Relaxed surfaces of Ca2ReTiO6 (P-1)

Miller indices refer to the conventional cell with roughly a = 6.0 Å, b = 5.3 Å, c = 7.4 Å, alpha = 90.0°, beta = 90.0°, gamma = 73.3°. A slab's termination, or an adsorbate's site, needn't be the most stable one. Unless it was free, the lattice is the bulk crystal's, which may come from another functional.

A (012) slab (16 Ca, 48 O, 8 Re and 8 Ti atoms, net moment 4 μB), relaxed in r2SCAN:
80
Lattice="5.9223 0 0 2.956 12.6131 0 0 0 26.353" pbc="T T F"
O 4.36 9.63 7.601
O 5.842 6.899 7.709
O 3.02 6.972 7.691
O 7.379 9.414 7.804
O 2.95 3.413 8.191
O 5.907 3.409 8.179
Ca 4.436 5.391 8.537
Ca 1.484 5.626 8.56
Re 3.126 8.549 8.626
O 2.955 0.825 8.701
O 5.9 0.814 8.659
Ti 4.434 2.198 8.739
Ti 1.464 2.272 8.725
Re 5.753 8.541 8.653
Ca 7.385 11.473 8.896
Ca 4.42 11.652 8.953
O 7.438 7.778 9.757
O 4.422 7.573 9.884
O 2.992 10.152 9.921
O 5.847 10.174 9.933
O 5.929 5.285 10.381
O 1.421 2.559 10.529
O 4.481 2.561 10.528
O 2.95 5.09 10.563
O 4.432 12.05 11.295
O 7.371 12.018 11.284
Re 1.32 4.342 11.586
Re 4.592 4.358 11.592
Ca 2.961 1.266 11.735
Ca 2.949 7.429 11.689
Ca 5.929 7.596 11.697
Ti 5.899 10.745 11.726
Ca 5.896 1.146 11.762
Ti 2.953 10.624 11.77
O 4.411 9.417 12.184
O 7.402 9.453 12.198
O 2.969 3.553 12.623
O 1.416 5.962 12.701
O 4.5 5.978 12.686
O 5.901 3.388 12.798
O 1.487 1.224 13.555
O 4.419 1.059 13.73
O 5.844 11.247 13.667
O 3.006 11.263 13.652
O 2.942 7.772 14.155
O 5.933 7.808 14.169
Ca 4.427 3.346 14.618
Ca 1.493 3.466 14.591
Ti 4.445 6.48 14.627
Ti 7.391 6.601 14.583
Ca 4.416 9.629 14.657
Ca 7.396 9.796 14.664
Re 0.146 0.27 14.767
Re 2.796 0.253 14.761
O 2.973 5.207 15.069
O 5.912 5.175 15.058
O 2.908 2.05 15.825
O 5.967 2.053 15.824
O 7.394 12.135 15.79
O 4.415 11.94 15.972
O 4.497 7.051 16.42
O 7.352 7.073 16.432
O 5.922 9.652 16.469
O 2.906 9.447 16.596
Ca 5.924 5.573 17.4
Ca 2.959 5.752 17.457
Ti 5.924 2.34 17.628
Ti 2.954 2.414 17.614
O 1.488 3.798 17.694
O 4.433 3.787 17.652
Re 4.591 8.684 17.7
Re 7.219 8.676 17.728
Ca 2.938 11.599 17.793
Ca 5.908 11.834 17.816
O 1.481 1.203 18.174
O 4.439 1.199 18.162
O 2.966 7.811 18.549
O 4.502 10.326 18.644
O 7.324 10.253 18.662
O 5.984 7.595 18.752
